Relaxed crystal structures

CoInO2(TeO3) (P21/c), relaxed in r2SCAN+U+rVV10:
{"group": "P2_1/n", "cell": {"a": 5.209, "b": 7.139, "c": 10.561, "beta": 89}, "sites": [["Co", "4e", 0.2412, 0.0891, 0.0561], ["In", "4e", 0.2343, 0.0998, 0.4297], ["Te", "4e", 0.7206, 0.8146, 0.2475], ["O", "4e", 0.4089, 0.322, 0.0509], ["O", "4e", 0.424, 0.3542, 0.4492], ["O", "4e", 0.5761, 0.9651, 0.12], ["O", "4e", 0.601, 0.9754, 0.378], ["O", "4e", 0.0695, 0.1446, 0.242]]}

CoInO2(TeO3) (P21/c), relaxed in r2SCAN+U+rVV10:
{"group": "P2_1/c", "cell": {"a": 7.285, "b": 5.409, "c": 21.851, "beta": 94.24}, "sites": [["In", "4e", 0.442, 0.5123, 0.1942], ["In", "4e", 0.6075, -0.0187, 0.9398], ["Co", "4e", 0.6914, 0.5188, 0.0658], ["Co", "4e", 0.8824, 0.0107, 0.0534], ["Te", "4e", 0.1786, 0.5205, 0.0854], ["Te", "4e", 0.1543, 0.8017, 0.2987], ["O", "4e", 0.1574, 0.3929, 0.1679], ["O", "4e", 0.3069, 0.7929, 0.1313], ["O", "4e", 0.439, 0.3816, 0.0953], ["O", "4e", 0.6321, 0.8564, 0.0355], ["O", "4e", 0.754, 0.3183, 0.9891], ["O", "4e", 0.8826, 0.7999, 0.9503], ["O", "4e", 0.0526, 0.3308, 0.9176], ["O", "4e", 0.2098, 0.7821, 0.8803], ["O", "4e", 0.2662, 0.3864, 0.807], ["O", "4e", 0.4012, 0.8143, 0.7771]]}

CoInO2(TeO3) (P3), relaxed in r2SCAN+U+rVV10:
{"group": "P3", "cell": {"a": 5.297, "c": 24.491}, "sites": [["Te", "1a", 0, 0, 0.963], ["Co", "1b", "1/3", "2/3", 0.0342], ["Co", "1c", "2/3", "1/3", 0.0467], ["Te", "1a", 0, 0, 0.1262], ["Co", "1b", "1/3", "2/3", 0.1462], ["Co", "1a", 0, 0, 0.2562], ["In", "1c", "2/3", "1/3", 0.2156], ["In", "1c", "2/3", "1/3", 0.3387], ["In", "1b", "1/3", "2/3", 0.3194], ["Te", "1a", 0, 0, 0.4177], ["In", "1b", "1/3", "2/3", 0.5075], ["Te", "1c", "2/3", "1/3", 0.5165], ["In", "1a", 0, 0, 0.6017], ["Te", "1b", "1/3", "2/3", 0.7038], ["In", "1c", "2/3", "1/3", 0.6803], ["Co", "1c", "2/3", "1/3", 0.8014], ["Co", "1a", 0, 0, 0.784], ["Te", "1b", "1/3", "2/3", 0.8693], ["O", "3d", 0.3312, 0.009, -0.0058], ["O", "3d", 0.3143, 0.332, 0.0876], ["O", "3d", 0.2861, -0.0052, 0.1755], ["O", "3d", 0.3718, 0.345, 0.276], ["O", "3d", 0.2922, -0.0167, 0.3732], ["O", "3d", 0.2866, 0.3034, 0.4633], ["O", "3d", 0.3662, 0.0167, 0.5613], ["O", "3d", 0.3029, 0.3554, 0.6578], ["O", "3d", 0.3634, 1.0002, 0.7445], ["O", "3d", 0.3181, 0.334, 0.8372]]}

CoInO2(TeO3) (P21/m), relaxed in r2SCAN+U+rVV10:
{"group": "P2_1/m", "cell": {"a": 9.297, "b": 6.246, "c": 7.501, "beta": 92.98}, "sites": [["Co", "2c", 0, 0, 0.5], ["In", "2b", 0.5, 0, 0], ["Te", "2e", 0.7397, 0.25, 0.3536], ["In", "2e", 0.6997, 0.75, 0.3903], ["Co", "2e", 0.3218, 0.75, 0.2904], ["Te", "2e", 0.1586, 0.25, 0.1329], ["O", "4f", 0.2911, 0.0243, 0.1296], ["O", "4f", 0.8475, 0.0061, 0.2727], ["O", "4f", 0.6355, 0.047, 0.4892], ["O", "2e", 0.6005, 0.25, 0.1567], ["O", "2e", 0.533, 0.75, 0.1838], ["O", "2e", 0.1296, 0.25, 0.3826], ["O", "2e", 0.1225, 0.75, 0.4312]]}

CoInO2(TeO3) (P-1), relaxed in r2SCAN+U+rVV10:
{"group": "P-1", "cell": {"a": 6.019, "b": 8.019, "c": 8.886, "alpha": 68.58, "beta": 91.13, "gamma": 103.65}, "sites": [["Te", "1a", 0, 0, 0], ["Te", "1h", 0.5, 0.5, 0.5], ["Te", "2i", 0.845, 0.4668, 0.1693], ["In", "2i", 0.7306, 0.7506, 0.7175], ["In", "2i", 0.5721, 0.2239, 0.9379], ["Co", "2i", 0.3584, 0.9886, 0.6484], ["Co", "2i", 0.9313, 0.2333, 0.5794], ["O", "2i", 0.187, 0.1939, 0.0524], ["O", "2i", 0.2362, 0.575, 0.5335], ["O", "2i", 0.1086, 0.8182, 0.178], ["O", "2i", 0.9338, 0.2474, 0.3124], ["O", "2i", 0.8258, 0.4699, 0.9367], ["O", "2i", 0.7107, 0.7464, 0.4633], ["O", "2i", 0.699, 0.9872, 0.1162], ["O", "2i", 0.4552, 0.5505, 0.2735], ["O", "2i", 0.4233, 0.731, 0.8274], ["O", "2i", 0.3073, 0.983, 0.4159]]}

CoInO2(TeO3) (P-1), relaxed in r2SCAN+U+rVV10:
{"group": "P-1", "cell": {"a": 6.158, "b": 7.904, "c": 9.017, "alpha": 67.41, "beta": 94.09, "gamma": 105.92}, "sites": [["Te", "1a", 0, 0, 0], ["Te", "1h", 0.5, 0.5, 0.5], ["Te", "2i", 0.8419, 0.4745, 0.1497], ["In", "2i", 0.7237, 0.739, 0.7321], ["Co", "2i", 0.594, 0.215, 0.9273], ["Co", "2i", 0.3677, 0.9786, 0.6566], ["In", "2i", 0.9609, 0.248, 0.5711], ["O", "2i", 0.1371, 0.2054, 0.0632], ["O", "2i", 0.2155, 0.5419, 0.5225], ["O", "2i", 0.1, 0.8149, 0.1856], ["O", "2i", 0.9435, 0.2586, 0.3168], ["O", "2i", 0.8301, 0.4544, 0.9349], ["O", "2i", 0.6875, 0.7609, 0.4574], ["O", "2i", 0.7042, 0.9741, 0.0981], ["O", "2i", 0.4561, 0.5445, 0.2775], ["O", "2i", 0.427, 0.7392, 0.8363], ["O", "2i", 0.3059, 0.9861, 0.4171]]}

CoInO2(TeO3) (P1), relaxed in r2SCAN+U+rVV10:
{"group": "P1", "cell": {"a": 5.149, "b": 6.071, "c": 7.302, "alpha": 73.69, "beta": 87.72, "gamma": 64.34}, "sites": [["Te", "1a", 0, 0, 0], ["In", "1a", 0.4055, 0.2959, 0.191], ["Te", "1a", 0.7276, 0.5784, 0.4074], ["Co", "1a", 0.0269, -0.0164, 0.5055], ["Co", "1a", 0.328, 0.3315, 0.6679], ["In", "1a", 0.6009, 0.6706, 0.8323], ["O", "1a", 0.8446, -0.0157, 0.2484], ["O", "1a", 0.1889, 0.0258, 0.7636], ["O", "1a", 0.3938, 0.6813, 0.5695], ["O", "1a", 0.646, 0.2772, 0.4812], ["O", "1a", 0.1203, 0.2401, 0.0346], ["O", "1a", 0.8509, 0.7931, -0.0536], ["O", "1a", 0.1336, 0.2972, 0.4126], ["O", "1a", 0.9122, 0.6098, 0.6201], ["O", "1a", 0.3589, 0.6801, 0.1016], ["O", "1a", 0.6168, 0.2961, 0.9007]]}

CoInO2(TeO3) (P1), relaxed in r2SCAN+U+rVV10:
{"group": "P1", "cell": {"a": 6.207, "b": 8.027, "c": 9.073, "alpha": 66.7, "beta": 94.03, "gamma": 107.36}, "sites": [["Te", "1a", 0, 0, 0], ["Te", "1a", 0.5027, 0.4806, 0.492], ["Te", "1a", 0.8638, 0.455, 0.1539], ["Te", "1a", 0.3757, 0.9171, 0.6499], ["Co", "1a", 0.1357, 0.4645, 0.8579], ["Co", "1a", 0.6642, 0.0006, 0.3398], ["Co", "1a", 0.7448, 0.6969, 0.7419], ["Co", "1a", 0.2884, 0.29, 0.2444], ["In", "1a", 0.5341, 0.219, 0.9552], ["In", "1a", 0.4637, 0.7585, 0.0398], ["In", "1a", 0.9717, 0.2295, 0.56], ["In", "1a", 0.0297, 0.7128, 0.4426], ["O", "1a", 0.1977, 0.217, 0.0361], ["O", "1a", 0.8054, 0.806, 0.9394], ["O", "1a", 0.2158, 0.5181, 0.5025], ["O", "1a", 0.781, 0.4263, 0.4824], ["O", "1a", 0.0551, 0.8255, 0.1972], ["O", "1a", 0.9604, 0.2006, 0.8023], ["O", "1a", 0.9523, 0.2312, 0.3069], ["O", "1a", 0.0599, 0.7187, 0.6768], ["O", "1a", 0.8212, 0.449, 0.9384], ["O", "1a", 0.1814, 0.5226, 0.0712], ["O", "1a", 0.6923, 0.7326, 0.4643], ["O", "1a", 0.3119, 0.2347, 0.4995], ["O", "1a", 0.7093, 1.0006, 0.0891], ["O", "1a", 0.287, -0.019, 0.9257], ["O", "1a", 0.5025, 0.5526, 0.2637], ["O", "1a", 0.5198, 0.417, 0.718], ["O", "1a", 0.4324, 0.6844, 0.8085], ["O", "1a", 0.5708, 0.2449, 0.1912], ["O", "1a", 0.3466, 0.9229, 0.4365], ["O", "1a", 0.7131, 0.9775, 0.5912]]}

CoInO2(TeO3) (P21), relaxed in r2SCAN+U+rVV10:
{"group": "P2_1", "cell": {"a": 7.232, "b": 10.126, "c": 5.153, "beta": 87.42}, "sites": [["Te", "2a", 0.0984, 0.068, 0.2216], ["In", "2a", 0.9329, 0.9243, 0.7411], ["Co", "2a", 0.5928, 0.0467, 0.2476], ["Co", "2a", 0.4523, 0.9148, 0.7447], ["In", "2a", 0.2848, 0.225, 0.6978], ["Te", "2a", 0.7146, 0.2431, 0.7616], ["O", "2a", 0.3358, 0.093, 0.3715], ["O", "2a", 0.6942, 0.9023, 0.5328], ["O", "2a", 0.8571, 0.0358, 0.0833], ["O", "2a", 0.1922, 0.9837, 0.9061], ["O", "2a", 0.0013, 0.1405, 0.5414], ["O", "2a", 0.0877, 0.8976, 0.3851], ["O", "2a", 0.5229, 0.105, 0.8481], ["O", "2a", 0.4931, 0.8586, 0.1252], ["O", "2a", 0.1175, 0.2396, 0.0516], ["O", "2a", 0.6448, 0.2423, 0.4109]]}

CoInO2(TeO3) (Pc), relaxed in r2SCAN+U+rVV10:
{"group": "Pn", "cell": {"a": 5.168, "b": 7.159, "c": 10.348, "beta": 93.03}, "sites": [["Te", "2a", 0.23, 0.8368, 0.068], ["In", "2a", 0.7336, 0.6552, 0.9331], ["Co", "2a", 0.2487, 0.3264, 0.0809], ["Co", "2a", 0.754, 0.185, 0.9459], ["In", "2a", 0.7428, 0.0337, 0.2364], ["Te", "2a", 0.741, 0.5705, 0.271], ["O", "2a", 0.4093, 0.0691, 0.1048], ["O", "2a", 0.5122, 0.4114, 0.9433], ["O", "2a", 0.0879, 0.5914, 0.0458], ["O", "2a", 0.9275, 0.9222, 0.97], ["O", "2a", 0.5696, 0.7265, 0.1222], ["O", "2a", 0.3895, 0.8226, 0.9006], ["O", "2a", 0.8928, 0.2454, 0.1245], ["O", "2a", 0.1103, 0.2215, 0.8639], ["O", "2a", 0.0806, 0.8518, 0.2359], ["O", "2a", 0.4283, 0.4174, 0.2672]]}

CoInO2(TeO3) (P21/c), relaxed in r2SCAN+U+rVV10:
{"group": "P2_1/c", "cell": {"a": 5.141, "b": 10.126, "c": 14.5, "beta": 87}, "sites": [["Te", "4e", 0.228, 0.0799, 0.2942], ["In", "4e", 0.7459, 0.9389, 0.2116], ["Co", "4e", 0.7654, 0.9265, 0.4654], ["Co", "4e", 0.74, 0.5616, 0.463], ["In", "4e", 0.7015, 0.2512, 0.3927], ["Te", "4e", 0.2425, 0.7528, 0.3926], ["O", "4e", 0.3835, 0.1115, 0.411], ["O", "4e", 0.4559, 0.4201, 0.4081], ["O", "4e", 0.0919, 0.0463, 0.1747], ["O", "4e", 0.9128, -0.0058, 0.3422], ["O", "4e", 0.5494, 0.1496, 0.2442], ["O", "4e", 0.3921, 0.9084, 0.2922], ["O", "4e", 0.1544, 0.8795, 0.493], ["O", "4e", 0.1221, 0.6255, 0.4943], ["O", "4e", 0.0525, 0.2509, 0.3057], ["O", "4e", 0.5914, 0.7484, 0.4288]]}

CoInO2(TeO3) (P21/c), relaxed in r2SCAN+U+rVV10:
{"group": "P2_1/c", "cell": {"a": 7.641, "b": 5.421, "c": 20.78, "beta": 94.85}, "sites": [["Co", "4e", 0.4313, 0.5265, 0.194], ["In", "4e", 0.6028, 0.9797, 0.936], ["Co", "4e", 0.6853, 0.5217, 0.0745], ["In", "4e", 0.8832, 0.0117, 0.0607], ["Te", "4e", 0.1862, 0.5187, 0.0876], ["Te", "4e", 0.1914, 0.8716, 0.2858], ["O", "4e", 0.1763, 0.3844, 0.1706], ["O", "4e", 0.295, 0.7996, 0.1323], ["O", "4e", 0.4343, 0.3887, 0.0915], ["O", "4e", 0.629, 0.8614, 0.0387], ["O", "4e", 0.7593, 0.3162, 0.9934], ["O", "4e", 0.8785, 0.807, 0.9534], ["O", "4e", 0.0447, 0.3502, 0.917], ["O", "4e", 0.2117, 0.7772, 0.8685], ["O", "4e", 0.2998, 0.3478, 0.8222], ["O", "4e", 0.4119, 0.7518, 0.7677]]}

CoInO2(TeO3) (P21/c), relaxed in r2SCAN+U+rVV10:
{"group": "P2_1/c", "cell": {"a": 10.668, "b": 6.132, "c": 13.696, "beta": 121.05}, "sites": [["Co", "4e", 0.0364, 0.0933, 0.2362], ["Co", "4e", 0.4535, 0.0853, 0.246], ["In", "4e", 0.0571, 0.2425, 0.9776], ["In", "4e", 0.2621, 0.7408, 0.5167], ["Te", "4e", 0.2528, 0.5859, 0.2523], ["Te", "4e", 0.3651, 0.2084, 0.4756], ["O", "4e", 0.0499, 0.6067, 0.4377], ["O", "4e", 0.0905, 0.7172, 0.7139], ["O", "4e", 0.1362, 0.5195, 0.0899], ["O", "4e", 0.1512, 0.1194, 0.7905], ["O", "4e", 0.1781, 0.0514, 0.4148], ["O", "4e", 0.3104, 0.1177, 0.0639], ["O", "4e", 0.3463, 0.7064, 0.7034], ["O", "4e", 0.3582, 0.6823, 0.4081], ["O", "4e", 0.404, 0.1126, 0.7796], ["O", "4e", 0.4414, 0.5262, 0.0831]]}

Co2In2ZrTeO10 (P21/c), relaxed in r2SCAN+U+rVV10:
{"group": "P2_1/c", "cell": {"a": 10.37, "b": 6.177, "c": 13.417, "beta": 121.63}, "sites": [["Co", "4e", 0.0417, 0.0963, 0.2371], ["Co", "4e", 0.4362, 0.0708, 0.2381], ["In", "4e", 0.0795, 0.2275, 0.9819], ["In", "4e", 0.2646, 0.762, 0.5174], ["Te", "4e", 0.2531, 0.5769, 0.2533], ["Zr", "4e", 0.386, 0.2323, 0.4607], ["O", "4e", 0.0443, 0.6203, 0.437], ["O", "4e", 0.0993, 0.7133, 0.7138], ["O", "4e", 0.1433, 0.5072, 0.0915], ["O", "4e", 0.1508, 0.1099, 0.8019], ["O", "4e", 0.1887, 0.0503, 0.412], ["O", "4e", 0.317, 0.0988, 0.064], ["O", "4e", 0.3709, 0.7439, 0.7146], ["O", "4e", 0.3782, 0.6443, 0.4212], ["O", "4e", 0.3916, 0.1584, 0.8001], ["O", "4e", 0.4688, 0.5286, 0.08]]}

Co2In2ZrTeO10 (P21), relaxed in r2SCAN+U+rVV10:
{"group": "P2_1", "cell": {"a": 7.276, "b": 10.042, "c": 5.063, "beta": 87.16}, "sites": [["Te", "2a", 0.0915, 0.068, 0.2041], ["In", "2a", 0.9284, 0.9175, 0.7222], ["Co", "2a", 0.5806, 0.0421, 0.2376], ["Co", "2a", 0.4492, 0.9044, 0.7476], ["In", "2a", 0.321, 0.2225, 0.7085], ["Zr", "2a", 0.7416, 0.2261, 0.7438], ["O", "2a", 0.3198, 0.0952, 0.3646], ["O", "2a", 0.6903, 0.899, 0.5174], ["O", "2a", 0.8513, 0.0573, 0.0382], ["O", "2a", 0.1845, 0.984, 0.8831], ["O", "2a", -0.0242, 0.1312, 0.5264], ["O", "2a", 0.0735, 0.8915, 0.3487], ["O", "2a", 0.5309, 0.0924, 0.845], ["O", "2a", 0.468, 0.8544, 0.1296], ["O", "2a", 0.1155, 0.2425, 0.036], ["O", "2a", 0.646, 0.2315, 0.3909]]}
